Relaxed structures: SbS

In SbS, one Sb atom in 18 (site 2 of 3) was replaced by Te or Bi. All runs used one cell of 36 atoms, in which the atoms and the lattice relaxed.

Te substituting for Sb (site 2 of 3) in SbS (P-3m1), 1 in 18, relaxed in r2SCAN+D3(BJ) (doubtful: the cells may differ in a second way, such as a distortion that only some of them made, so their differences needn't come from the stated change):
36
Lattice="-0.0719 6.9141 0.0414 -6.0957 3.5193 0.0829 -0.2189 0.1264 22.6134" pbc="T T T"
S -5.731 5.599 1.405
S -2.079 5.932 1.441
S -4.265 9.184 1.483
Sb -5.933 3.506 2.787
Sb -4.019 6.821 2.787
Sb -2.097 3.501 2.859
S -3.83 4.501 4.29
S -2.036 1.427 4.727
S -0.271 4.485 4.727
Te -0.178 2.393 6.123
Sb -4.246 2.473 6.561
Sb -2.281 5.876 6.561
S -0.303 6.799 7.831
S -4.128 7.212 7.872
S -2.705 3.852 8.025
Sb -2.28 1.349 10.52
Sb -0.325 4.735 10.52
Sb -4.395 4.827 10.551
Sb -4.312 2.495 12.141
Sb -2.334 5.922 12.141
Sb -0.273 2.448 12.18
S -2.057 3.478 14.835
S -0.204 0.178 14.854
S -4.368 7.042 14.937
Sb -2.048 1.307 16.239
Sb -4.322 4.785 16.335
Sb -6.268 8.075 16.322
S -6.143 5.837 17.863
S -2.252 5.955 18.186
S -4.372 9.322 18.227
Sb -2.132 3.521 19.917
Sb -3.968 6.989 19.895
Sb -6.126 10.291 19.936
S -3.961 4.577 21.236
S -2.216 1.285 21.253
S -6.333 8.231 21.336

Te substituting for Sb (site 2 of 3) in SbS (P-3m1), 1 in 18, relaxed in rVV10:
36
Lattice="-0.067 7.0382 0.0264 -6.1958 3.5771 0.0528 -0.1416 0.0818 22.3538" pbc="T T T"
S -5.91 5.744 1.301
S -2.11 6.006 1.329
S -4.304 9.361 1.355
Sb -6.083 3.574 2.685
Sb -4.117 6.979 2.685
Sb -2.14 3.568 2.783
S -3.918 4.594 4.288
S -2.037 1.398 4.648
S -0.21 4.564 4.648
Te -0.119 2.401 6.14
Sb -4.247 2.474 6.46
Sb -2.246 5.94 6.46
S -0.227 6.983 7.773
S -4.208 7.242 7.799
S -2.609 3.839 7.954
Sb -2.247 1.315 10.359
Sb -0.243 4.787 10.359
Sb -4.37 4.856 10.383
Sb -4.309 2.489 12.022
Sb -0.208 2.452 12.045
Sb -2.29 5.985 12.022
S -0.141 0.115 14.609
S -2.094 3.541 14.608
S -4.346 7.141 14.662
Sb -2.069 1.271 16.029
Sb -4.298 4.814 16.095
Sb -6.311 8.232 16.082
S -6.216 5.921 17.711
S -2.225 5.989 17.913
S -4.346 9.469 17.939
Sb -2.122 3.558 19.699
Sb -4.053 7.086 19.686
Sb -6.21 10.504 19.712
S -4.048 4.67 21.05
S -2.155 1.251 21.054
S -6.337 8.316 21.107

Te substituting for Sb (site 2 of 3) in SbS (P-3m1), 1 in 18, relaxed in r2SCAN+D4 (doubtful: the cells may differ in a second way, such as a distortion that only some of them made, so their differences needn't come from the stated change):
36
Lattice="-0.0716 6.9264 0.0451 -6.1059 3.5252 0.0902 -0.237 0.1368 22.8779" pbc="T T T"
S -5.745 5.611 1.441
S -2.095 5.932 1.476
S -4.27 9.216 1.521
Sb -5.933 3.518 2.822
Sb -4.026 6.82 2.822
Sb -2.115 3.515 2.892
S -3.849 4.517 4.324
S -2.063 1.442 4.78
S -0.293 4.507 4.78
Te -0.215 2.419 6.149
Sb -4.282 2.492 6.653
Sb -2.312 5.904 6.653
S -0.327 6.803 7.913
S -4.14 7.249 7.958
S -2.744 3.879 8.112
Sb -2.294 1.357 10.662
Sb -0.336 4.749 10.662
Sb -4.409 4.84 10.7
Sb -4.328 2.503 12.286
Sb -0.282 2.457 12.318
Sb -2.344 5.938 12.286
S -2.053 3.479 15.035
S -0.206 0.187 15.056
S -4.384 7.051 15.147
Sb -2.046 1.314 16.439
Sb -4.341 4.801 16.541
Sb -6.28 8.081 16.529
S -6.155 5.848 18.067
S -2.259 5.976 18.414
S -4.389 9.336 18.459
Sb -3.964 7.003 20.12
Sb -2.138 3.529 20.15
Sb -6.132 10.299 20.165
S -2.231 1.291 21.483
S -3.964 4.583 21.464
S -6.352 8.253 21.573

Bi substituting for Sb (site 2 of 3) in SbS (P-3m1), 1 in 18, relaxed in r2SCAN+D3(BJ) (doubtful: the cells may differ in a second way, such as a distortion that only some of them made, so their differences needn't come from the stated change):
{"group": "P31m", "cell": {"a": 6.87, "c": 23.026}, "sites": [["Bi", "1a", 0, 0, 0.7261], ["S", "1a", 0, 0, 0.1889], ["S", "1a", 0, 0, 0.9374], ["S", "2b", "1/3", "2/3", 0.2051], ["S", "2b", "1/3", "2/3", 0.939], ["S", "3c", 0, 0.317, 0.0596], ["S", "3c", 0, 0.3253, 0.8017], ["S", "3c", 0, 0.6447, 0.6618], ["S", "3c", 0, 0.6497, 0.3388], ["Sb", "1a", 0, 0, 0.4606], ["Sb", "2b", "1/3", "2/3", 0.4655], ["Sb", "2b", "1/3", "2/3", 0.7225], ["Sb", "3c", 0, 0.3258, 0.5363], ["Sb", "3c", 0, 0.3481, 0.2774], ["Sb", "3c", 0, 0.6672, 0.8789], ["Sb", "3c", 0, 0.684, 0.1197]]}

Bi substituting for Sb (site 2 of 3) in SbS (P-3m1), 1 in 18, relaxed in rVV10:
{"group": "P31m", "cell": {"a": 7.021, "c": 22.471}, "sites": [["Bi", "1a", 0, 0, 0.2792], ["S", "1a", 0, 0, 0.0574], ["S", "1a", 0, 0, 0.8], ["S", "2b", "1/3", "2/3", 0.0572], ["S", "2b", "1/3", "2/3", 0.798], ["S", "3c", 0, 0.3294, 0.2], ["S", "3c", 0, 0.3311, 0.9414], ["S", "3c", 0, 0.6513, 0.3453], ["S", "3c", 0, 0.6648, 0.6559], ["Sb", "1a", 0, 0, 0.5411], ["Sb", "2b", "1/3", "2/3", 0.2815], ["Sb", "2b", "1/3", "2/3", 0.5382], ["Sb", "3c", 0, 0.3291, 0.4637], ["Sb", "3c", 0, 0.3355, 0.7195], ["Sb", "3c", 0, 0.6671, 0.119], ["Sb", "3c", 0, 0.6692, 0.8795]]}

Bi substituting for Sb (site 2 of 3) in SbS (P-3m1), 1 in 18, relaxed in r2SCAN+D4 (doubtful: the cells may differ in a second way, such as a distortion that only some of them made, so their differences needn't come from the stated change):
{"group": "P31m", "cell": {"a": 6.879, "c": 23.279}, "sites": [["Bi", "1a", 0, 0, 0.7272], ["S", "1a", 0, 0, 0.1876], ["S", "1a", 0, 0, 0.9363], ["S", "2b", "1/3", "2/3", 0.2055], ["S", "2b", "1/3", "2/3", 0.9378], ["S", "3c", 0, 0.3157, 0.06], ["S", "3c", 0, 0.3246, 0.8019], ["S", "3c", 0, 0.6441, 0.6633], ["S", "3c", 0, 0.6479, 0.3377], ["Sb", "1a", 0, 0, 0.4615], ["Sb", "2b", "1/3", "2/3", 0.4662], ["Sb", "2b", "1/3", "2/3", 0.7232], ["Sb", "3c", 0, 0.326, 0.5362], ["Sb", "3c", 0, 0.3488, 0.2769], ["Sb", "3c", 0, 0.6672, 0.8783], ["Sb", "3c", 0, 0.6853, 0.1196]]}
